MnGaSbS (R3m)

This crystal was modelled from CdGaSbS (R3m; itself a constructed crystal) by replacing Cd by Mn.

Method
Structure relaxed by HSE06 in the program VASP. Also run on that structure: PBEsol+SOC (VASP). Relaxed separately: r2SCAN (VASP).

Computing times, on virtual CPUs of a shared Intel Xeon server
Method | k-points | One run
HSE06 (VASP) | 4×4×4 | 6 min on 16 CPUs
r2SCAN (VASP) | 11×11×11 | 5 min on 8 CPUs
PBEsol+SOC (VASP) | 11×11×11 | 2.4 min on 16 CPUs
One run is the wall time to compute the 4-atom cell from scratch, at fixed geometry with those k-points, plus any analysis of its bands, orbitals and charges, which differs between methods. Semilocal runs correct the energies, forces and stresses of HSE06 (VASP) for a coarse k-mesh, and a single run's time leaves them out.

The formation energy's elemental references include antiferromagnetic fcc Mn and the S8 molecule. The HSE06 k-mesh is coarse, which can put its gap about 0.05 eV off. Bulk MnGaSbS was computed with parallel spins. At its relaxed geometry under PBEsol, one antiparallel start ends about 105 meV per magnetic atom lower, so the moment, gap and stability given are not the ground state's.

Structure
The crystal is trigonal (R3m). Its primitive cell in JSON:
{"lattice_angstrom": [[-1.2234, 3.4382, 2.1069], [0.0, 0.0, 4.2139], [5.9794, 3.4188, -2.1069]], "species": ["S", "Ga", "Mn", "Sb"], "fractional": [[0.6288, 0.7425, 0.1137], [0.512, 0.976, 0.464], [0.9955, 0.0089, 0.0134], [0.1329, 0.7342, 0.6013]]}

Properties
Band gap (eV): HSE06 gives 0.93, r2SCAN gives 0.23, PBEsol+SOC gives 0.00
Formation energy (eV/atom): HSE06 gives −0.605, r2SCAN gives −0.553
Spin moment per atom (μB): HSE06 gives 1.25, r2SCAN gives 1.25, PBEsol+SOC gives 1.24
Volume per atom (Å³): HSE06 gives 26.06, r2SCAN gives 25.66

In HSE06 the valence edge is mainly Sb p; the conduction edge is mainly Mn d and Ga s. PBEsol in the program GPAW disagrees on the formation energy, giving −0.157 eV/atom. The machine-learned potential PET-OMat-S disagrees on the formation energy, giving −0.259 eV/atom.

Stability
At 0 K, the machine-learned potential PET-OMat-S finds no imaginary vibration in a supercell of 16 atoms.